Relaxed structures: Pnma BiCuS2(001) on P4mm BaTiO3(100)

2 cells of BiCuS2(001) on 3 of BaTiO3(100), with [010] along [010]; the film is strained by +2.2% and −2.0% in the plane and −0.4% along its normal. The learned potential PET-MAD placed the film on the substrate, for up to three pairs of terminations. DFT then relaxed up to 6 Å on each side of the interface, with the rest of the substrate held and the rest of the film rigid, and the same atoms of each slab alone.

The interface (15 Ba, 16 Bi, 16 Cu, 45 O, 32 S and 15 Ti atoms), relaxed in r2SCAN+rVV10:
139
Lattice="3.9762 0 0 0 12.1137 0 0 0 60.48" pbc="T T F"
O 0.096 1.929 6.645
O 0.096 5.967 6.645
O 0.096 10.005 6.645
O 2.035 3.887 6.667
O 2.035 7.925 6.667
O 2.035 11.963 6.667
Ti 1.912 2.096 6.777
Ti 1.912 6.134 6.777
Ti 1.912 10.172 6.777
Ba 3.957 0.009 8.577
Ba 3.957 4.047 8.577
Ba 3.957 8.085 8.577
O 2.011 1.966 8.657
O 2.011 6.004 8.657
O 2.011 10.042 8.657
O 0.048 1.962 10.645
O 2.007 3.935 10.647
O 0.048 6 10.645
O 2.007 7.973 10.647
O 0.048 10.038 10.645
O 2.007 12.011 10.647
Ti 1.919 2.101 10.662
Ti 1.919 6.139 10.662
Ti 1.919 10.177 10.662
Ba 0 0.013 12.63
O 1.988 1.974 12.63
Ba 0 4.051 12.63
O 1.988 6.012 12.63
Ba 0 8.088 12.63
O 1.988 10.05 12.63
O 0 1.974 14.618
Ti 1.988 2.087 14.618
O 1.988 3.953 14.618
O 0 6.012 14.618
Ti 1.988 6.125 14.618
O 1.988 7.991 14.618
O 0 10.05 14.618
Ti 1.988 10.163 14.618
O 1.988 12.029 14.618
Ba 0 0.013 16.606
O 1.988 1.974 16.606
Ba 0 4.051 16.606
O 1.988 6.012 16.606
Ba 0 8.088 16.606
O 1.988 10.05 16.606
O 0 1.974 18.595
Ti 1.988 2.087 18.595
O 1.988 3.953 18.595
O 0 6.012 18.595
Ti 1.988 6.125 18.595
O 1.988 7.991 18.595
O 0 10.05 18.595
Ti 1.988 10.163 18.595
O 1.988 12.029 18.595
O 1.989 1.939 20.536
Ba 3.974 4.053 20.546
O 1.994 6.033 20.538
Ba 3.971 0.031 20.581
Ba 3.97 8.058 20.581
O 1.99 10.052 20.648
O 0.006 1.981 22.549
O 1.992 3.979 22.518
Ti 1.979 2.108 22.596
O 0.016 6.035 22.555
Ti 1.963 6.102 22.604
O 1.998 8.032 22.64
Ti 1.945 10.119 22.593
O 1.994 11.994 22.643
O 0.024 10.041 22.687
O 1.992 2.038 24.438
O 2.003 5.918 24.43
Ba 3.965 0.068 24.5
Ba 3.972 4.04 24.496
Ba 3.963 8.053 24.564
O 1.998 10.008 24.739
Cu 1.956 10.245 26.653
S 1.971 0.375 27.247
S 1.97 6.644 27.182
Cu 1.974 4.487 27.724
S 3.962 3.545 28.047
S 0.004 9.699 28.024
Bi 3.957 1.065 28.835
Bi 3.963 7.286 28.84
Bi 1.963 10.465 30.518
Bi 1.969 4.42 30.602
S 1.971 1.931 31.115
S 1.971 7.991 31.14
Cu 3.96 1.248 32.107
Cu 3.96 7.305 32.107
S 3.957 5.036 32.238
S 3.957 11.093 32.238
S 3.958 2.006 34.266
S 3.958 8.062 34.266
Cu 3.958 4.276 34.394
Cu 3.958 10.333 34.394
S 1.97 4.948 35.424
S 1.97 11.005 35.424
Bi 1.973 1.407 35.947
Bi 1.973 7.464 35.947
Bi 3.964 4.168 37.73
Bi 3.964 10.225 37.73
S 3.958 0.627 38.249
S 3.958 6.684 38.249
Cu 1.97 1.303 39.277
Cu 1.97 7.36 39.277
S 1.974 3.571 39.409
S 1.974 9.628 39.409
S 1.972 0.543 41.431
S 1.972 6.599 41.431
Cu 1.972 4.33 41.565
Cu 1.972 10.387 41.565
S 3.961 3.658 42.591
S 3.961 9.715 42.591
Bi 3.956 1.141 43.11
Bi 3.956 7.198 43.11
Bi 1.967 4.44 44.889
Bi 1.967 10.497 44.889
S 1.973 1.924 45.412
S 1.973 7.981 45.412
Cu 3.96 1.248 46.439
Cu 3.96 7.305 46.439
S 3.957 5.036 46.57
S 3.957 11.093 46.57
S 3.958 2.006 48.599
S 3.958 8.062 48.599
Cu 3.958 4.276 48.726
Cu 3.958 10.333 48.726
S 1.97 4.908 49.759
S 1.97 10.965 49.759
Bi 1.968 1.36 50.229
Bi 1.968 7.416 50.229
Bi 3.963 4.174 52.224
Bi 3.963 10.231 52.224
S 3.962 0.628 52.73
S 3.962 6.685 52.73
Cu 1.974 1.548 53.194
Cu 1.974 7.604 53.194
S 1.974 3.655 53.898
S 1.974 9.712 53.898

The strained slab of Pnma BiCuS2(001) alone (16 Bi, 16 Cu and 32 S atoms), relaxed in r2SCAN+rVV10:
64
Lattice="3.9762 0 0 0 12.1137 0 0 0 40.32" pbc="T T F"
S 1.965 0.63 6.688
S 1.965 6.687 6.688
Cu 1.966 4.567 7.368
Cu 1.966 10.624 7.368
S 3.953 3.664 7.846
S 3.953 9.721 7.846
Bi 3.954 1.143 8.364
Bi 3.954 7.2 8.364
Bi 1.962 4.393 10.343
Bi 1.962 10.45 10.343
S 1.964 1.884 10.792
S 1.964 7.941 10.792
Cu 3.953 1.246 11.849
Cu 3.953 7.303 11.849
S 3.95 5.035 11.981
S 3.95 11.092 11.981
S 3.951 2.004 14.009
S 3.951 8.061 14.009
Cu 3.951 4.274 14.136
Cu 3.951 10.331 14.136
S 1.963 4.946 15.166
S 1.963 11.003 15.166
Bi 1.966 1.406 15.689
Bi 1.966 7.463 15.689
Bi 3.956 4.166 17.473
Bi 3.956 10.223 17.473
S 3.95 0.626 17.991
S 3.95 6.683 17.991
Cu 1.962 1.302 19.02
Cu 1.962 7.359 19.02
S 1.966 3.57 19.151
S 1.966 9.627 19.151
S 1.964 0.541 21.174
S 1.964 6.598 21.174
Cu 1.965 4.328 21.307
Cu 1.965 10.385 21.307
S 3.953 3.657 22.334
S 3.953 9.714 22.334
Bi 3.949 1.139 22.853
Bi 3.949 7.196 22.853
Bi 1.96 4.439 24.631
Bi 1.96 10.496 24.631
S 1.965 1.923 25.155
S 1.965 7.98 25.155
Cu 3.953 1.246 26.181
Cu 3.953 7.303 26.181
S 3.95 5.035 26.313
S 3.95 11.092 26.313
S 3.951 2.004 28.341
S 3.951 8.061 28.341
Cu 3.951 4.274 28.468
Cu 3.951 10.331 28.468
S 1.963 4.907 29.502
S 1.963 10.963 29.502
Bi 1.961 1.358 29.972
Bi 1.961 7.415 29.972
Bi 3.956 4.173 31.967
Bi 3.956 10.229 31.967
S 3.954 0.627 32.472
S 3.954 6.683 32.472
Cu 1.967 1.546 32.936
Cu 1.967 7.603 32.936
S 1.967 3.654 33.641
S 1.967 9.71 33.641

The interface (15 Ba, 16 Bi, 16 Cu, 45 O, 32 S and 15 Ti atoms), relaxed in r2SCAN+rVV10:
139
Lattice="3.9762 0 0 0 12.1137 0 0 0 60.48" pbc="T T F"
O 1.981 1.968 6.745
O 1.981 6.006 6.745
O 1.981 10.044 6.745
Ba 0.01 0.02 6.79
Ba 0.01 4.058 6.79
Ba 0.01 8.096 6.79
Ti 2.004 2.074 8.638
O 1.986 3.969 8.648
Ti 2.004 6.112 8.638
O 1.986 8.007 8.648
Ti 2.004 10.15 8.638
O 1.986 12.045 8.648
O 3.968 1.98 8.656
O 3.968 6.018 8.656
O 3.968 10.056 8.656
Ba 0.004 0.014 10.695
O 1.986 1.972 10.685
Ba 0.004 4.052 10.695
O 1.986 6.01 10.685
Ba 0.004 8.089 10.695
O 1.986 10.048 10.685
O 0 1.974 12.656
Ti 1.988 2.087 12.656
O 1.988 3.953 12.656
O 0 6.012 12.656
Ti 1.988 6.125 12.656
O 1.988 7.991 12.656
O 0 10.05 12.656
Ti 1.988 10.163 12.656
O 1.988 12.029 12.656
Ba 0 0.013 14.644
O 1.988 1.974 14.644
Ba 0 4.051 14.644
O 1.988 6.012 14.644
Ba 0 8.088 14.644
O 1.988 10.05 14.644
O 0 1.974 16.632
Ti 1.988 2.087 16.632
O 1.988 3.953 16.632
O 0 6.012 16.632
Ti 1.988 6.125 16.632
O 1.988 7.991 16.632
O 0 10.05 16.632
Ti 1.988 10.163 16.632
O 1.988 12.029 16.632
Ba 0 0.013 18.62
O 1.988 1.974 18.62
Ba 0 4.051 18.62
O 1.988 6.012 18.62
Ba 0 8.088 18.62
O 1.988 10.05 18.62
O 0.027 1.974 20.571
Ti 1.925 2.109 20.557
O 1.984 3.95 20.593
O 3.951 6.028 20.616
Ti 2.044 6.164 20.617
O 1.997 7.995 20.622
O 0.047 10.025 20.628
Ti 1.921 10.143 20.61
O 1.999 11.993 20.598
O 1.994 1.95 22.523
Ba 3.949 0.004 22.582
Ba 3.954 4.059 22.605
O 2.003 6.053 22.631
O 2.031 10.022 22.643
Ba 3.975 8.08 22.8
Ti 1.876 2.073 24.376
O 2.022 3.891 24.414
O 0.064 1.965 24.509
Ti 1.912 10.325 24.546
O 2.016 12.104 24.47
O 0.101 5.906 24.611
Ti 1.892 5.986 24.563
O 0.106 10.099 24.615
O 2.062 7.842 24.836
Cu 2.203 8.207 26.756
S 2.188 4.849 27.056
S 2.204 10.487 27.124
Cu 2.281 2.648 27.497
S 0.284 1.718 27.9
S 0.18 7.809 28.057
Bi 0.234 11.343 28.626
Bi 0.199 5.369 28.722
Bi 2.198 8.583 30.388
Bi 2.177 2.524 30.453
S 2.186 0.031 30.949
S 2.183 6.099 31.002
Cu 0.199 5.412 31.966
Cu 0.199 11.469 31.966
S 0.197 3.144 32.097
S 0.197 9.201 32.097
S 0.198 0.113 34.126
S 0.198 6.17 34.126
Cu 0.197 2.384 34.253
Cu 0.197 8.44 34.253
S 2.185 3.055 35.283
S 2.185 9.112 35.283
Bi 2.189 5.572 35.806
Bi 2.189 11.629 35.806
Bi 0.203 2.275 37.589
Bi 0.203 8.332 37.589
S 0.197 4.792 38.108
S 0.197 10.848 38.108
Cu 2.185 5.468 39.136
Cu 2.185 11.525 39.136
S 2.189 1.679 39.268
S 2.189 7.735 39.268
S 2.187 4.707 41.29
S 2.187 10.764 41.29
Cu 2.187 2.437 41.424
Cu 2.187 8.494 41.424
S 0.2 1.766 42.45
S 0.2 7.823 42.45
Bi 0.195 5.305 42.969
Bi 0.195 11.362 42.969
Bi 2.183 2.548 44.748
Bi 2.183 8.605 44.748
S 2.188 0.032 45.271
S 2.188 6.089 45.271
Cu 0.199 5.412 46.298
Cu 0.199 11.469 46.298
S 0.197 3.144 46.429
S 0.197 9.201 46.429
S 0.198 0.113 48.458
S 0.198 6.17 48.458
Cu 0.197 2.384 48.585
Cu 0.197 8.44 48.585
S 2.186 3.016 49.618
S 2.186 9.072 49.618
Bi 2.183 5.524 50.088
Bi 2.183 11.581 50.088
Bi 0.203 2.282 52.083
Bi 0.203 8.338 52.083
S 0.201 4.793 52.589
S 0.201 10.849 52.589
Cu 2.19 5.712 53.053
Cu 2.19 11.769 53.053
S 2.189 1.763 53.757
S 2.189 7.82 53.757
